Relaxed structures: F-43m YNiSb(110) on F-43m AgI(110)

1 cell of YNiSb(110) on 1 of AgI(110), with [1-10] along [1-10]; the film is strained by +3.2% and +3.2% in the plane and −1.9% along its normal. The learned potential PET-MAD placed the film on the substrate, for up to three pairs of terminations. DFT then relaxed up to 6 Å on each side of the interface, with the rest of the substrate held and the rest of the film rigid, and the same atoms of each slab alone.

The interface (8 Ag, 8 I, 10 Ni, 10 Sb and 10 Y atoms), relaxed in r2SCAN+rVV10:
46
Lattice="4.6049 0 0 0 6.5123 0 0 0 51.2" pbc="T T F"
I 4.21 1.716 6.713
Ag 1.869 2.559 8.043
Ag 0.273 0.201 8.94
I 2.484 5.031 9.22
I 0 1.628 11.419
Ag 2.302 3.256 11.419
Ag 0 0 13.721
I 2.302 4.884 13.721
I 0 1.628 16.024
Ag 2.302 3.256 16.024
Ag 0 0 18.326
I 2.302 4.884 18.326
Ag 2.551 3.092 20.512
I 0.255 1.559 20.651
I 3.037 5.221 22.541
Ag 3.071 2.351 23.38
Y 0.756 4.904 24.699
Sb 0.772 1.662 24.807
Ni 3.065 0.088 24.863
Ni 0.773 3.395 26.94
Sb 3.068 4.991 26.912
Y 3.075 1.762 26.951
Ni 3.073 0.086 29.118
Sb 0.772 1.753 29.131
Y 0.77 5.029 29.118
Y 3.074 1.762 31.304
Ni 0.772 3.354 31.304
Sb 3.074 4.995 31.303
Ni 3.074 0.098 33.493
Sb 0.772 1.739 33.493
Y 0.771 5.018 33.494
Y 3.074 1.762 35.683
Ni 0.772 3.354 35.683
Sb 3.074 4.995 35.682
Ni 3.074 0.098 37.872
Sb 0.772 1.739 37.872
Y 0.771 5.018 37.873
Y 3.074 1.762 40.062
Ni 0.772 3.354 40.062
Sb 3.074 4.995 40.061
Y 0.773 5.032 42.249
Ni 3.075 0.123 42.261
Sb 0.769 1.731 42.269
Ni 0.772 3.425 44.254
Y 3.072 1.744 44.426
Sb 3.075 4.93 44.497

The strained slab of F-43m YNiSb(110) alone (10 Ni, 10 Sb and 10 Y atoms), relaxed in r2SCAN+rVV10:
30
Lattice="4.6049 0 0 0 6.5123 0 0 0 33.6" pbc="T T F"
Sb 0.79 1.673 6.911
Y 0.79 5.002 6.992
Ni 3.093 0.119 7.187
Y 3.093 1.777 9.138
Ni 0.791 3.427 9.14
Sb 3.093 4.975 9.126
Ni 3.093 0.081 11.337
Sb 0.791 1.745 11.328
Y 0.791 5.031 11.322
Y 3.093 1.758 13.508
Ni 0.791 3.351 13.507
Sb 3.093 4.992 13.507
Ni 3.094 0.095 15.697
Sb 0.791 1.736 15.696
Y 0.79 5.014 15.697
Y 3.093 1.758 17.887
Ni 0.791 3.351 17.886
Sb 3.093 4.992 17.886
Ni 3.094 0.095 20.076
Sb 0.791 1.736 20.075
Y 0.79 5.014 20.076
Y 3.093 1.758 22.265
Ni 0.791 3.351 22.265
Sb 3.093 4.992 22.265
Ni 3.094 0.12 24.465
Sb 0.788 1.728 24.472
Y 0.793 5.029 24.453
Ni 0.791 3.421 26.457
Y 3.092 1.741 26.63
Sb 3.095 4.927 26.701
